Relaxed structures from a DFT study of the gas-phase reaction Hf(CH3O)3Cp + cyclo[OSiH2OSiH2] → Hf(OSiH2OSiH2OCH3)(CH3O)2Cp; second reactant: a molecular model of a siloxane ring of two Si, surface modeled: silica

They can include metastable forms and fragments. Learned potentials proposed many of the starting structures.

A free molecule (8 C, 18 H, 1 Hf, 5 O and 2 Si atoms, singlet), relaxed in ωB97X-D3(BJ):
34
pbc="F F F"
Hf 0.053 0.182 -0.979
C -0.746 2.93 0.507
H -1.127 2.515 1.457
H -1.603 3.322 -0.07
H -0.085 3.783 0.743
O -0.051 1.963 -0.221
C 0.643 0.433 -4.191
H 1.568 -0.043 -4.562
H 0.597 1.458 -4.602
H -0.217 -0.136 -4.593
O 0.628 0.458 -2.799
C 1.489 1.298 2.599
H 2.142 1.128 3.474
H 1.125 2.334 2.63
H 2.073 1.156 1.677
O 0.367 0.421 2.616
Si 0.523 -1.12 3.158
H 1.115 -1.115 4.519
H -0.849 -1.676 3.157
O 1.493 -2.017 2.206
Si 2.154 -1.984 0.699
H 3.627 -1.911 0.859
H 1.77 -3.258 0.036
O 1.616 -0.718 -0.14
C -1.322 -1.721 -0.053
H -0.855 -2.426 0.635
C -1.353 -1.839 -1.468
H -0.907 -2.644 -2.053
C -2.064 -0.723 -1.982
H -2.25 -0.514 -3.036
C -2.454 0.089 -0.89
H -2.995 1.034 -0.953
C -1.993 -0.527 0.305
H -2.109 -0.135 1.316

An intermediate (8 C, 18 H, 1 Hf, 5 O and 2 Si atoms, singlet), relaxed in ωB97X-D3(BJ):
34
pbc="F F F"
Hf -0.063 -0.093 0.452
C -0.038 -1.867 3.076
H 0.336 -2.891 3.253
H -1.047 -1.794 3.528
H 0.626 -1.16 3.607
O -0.078 -1.589 1.707
C 1.705 2.288 1.65
H 2.347 2.536 0.782
H 0.933 3.077 1.736
H 2.337 2.332 2.555
O 1.131 1.027 1.51
C -0.192 -2.912 -1.194
H -1.105 -2.941 -1.814
H -0.413 -3.301 -0.189
H 0.579 -3.543 -1.667
O 0.283 -1.586 -1.075
C -2.414 0.306 1.174
H -2.742 -0.21 2.075
C -1.805 1.585 1.117
H -1.576 2.222 1.972
C -1.508 1.871 -0.239
H -1.014 2.769 -0.612
C -1.939 0.772 -1.023
H -1.83 0.673 -2.103
C -2.496 -0.197 -0.152
H -2.899 -1.167 -0.444
O 1.186 0.53 -1.256
Si 2.004 1.576 -2.286
H 3.326 1.961 -1.743
H 1.194 2.792 -2.545
O 1.999 0.44 -3.44
Si 1.124 -0.766 -2.485
H 2.127 -1.855 -2.575
H -0.077 -0.883 -3.352

The reactants' complex (8 C, 18 H, 1 Hf, 5 O and 2 Si atoms, singlet), relaxed in ωB97X-D3(BJ):
34
pbc="F F F"
Hf -0.208 -0.661 0.483
C 0.042 -0.878 3.724
H -0.009 -1.897 4.147
H -0.899 -0.354 3.979
H 0.873 -0.345 4.22
O 0.238 -0.926 2.346
C 2.45 1.104 0.974
H 2.426 0.686 1.991
H 3.483 1.087 0.592
H 2.09 2.144 0.981
O 1.628 0.309 0.132
C -0.687 -3.45 -1.094
H -1.776 -3.474 -1.283
H -0.379 -4.451 -0.745
H -0.177 -3.244 -2.052
O -0.367 -2.482 -0.139
C -1.762 0.73 -0.932
H -1.561 0.831 -1.999
C -2.545 -0.28 -0.324
H -3.044 -1.101 -0.838
C -2.537 -0.056 1.078
H -3.036 -0.669 1.829
C -1.763 1.11 1.33
H -1.552 1.537 2.31
C -1.275 1.589 0.092
H -0.618 2.445 -0.063
O 1.473 2.141 -1.6
Si 1.648 0.447 -1.706
H 0.527 -0.587 -1.556
H 3.008 -0.129 -1.792
O 1.254 0.648 -3.405
Si 1.136 2.272 -3.227
H -0.219 2.83 -3.48
H 2.138 3.074 -3.972
